Relaxed structures from a DFT study of gaseous ReO; name: rhenium monoxide

They can include metastable forms and fragments. An ion may have rearranged or come apart. Learned potentials proposed many of the starting structures.

The neutral form of ReO (1 O and 1 Re atoms, quartet), relaxed in ωB97X-D3(BJ):
2
pbc="F F F"
Re -0.124 -0.37 -0.74
O 0.124 0.37 0.74

The cation of ReO (1 O and 1 Re atoms, charge +1, quintet), relaxed in ωB97X-D3(BJ):
2
pbc="F F F"
Re -0.13 -0.359 -0.739
O 0.13 0.359 0.739

The anion of ReO (1 O and 1 Re atoms, charge -1, quintet), relaxed in ωB97X-D3(BJ):
2
pbc="F F F"
Re -0.137 -0.371 -0.776
O 0.137 0.371 0.776
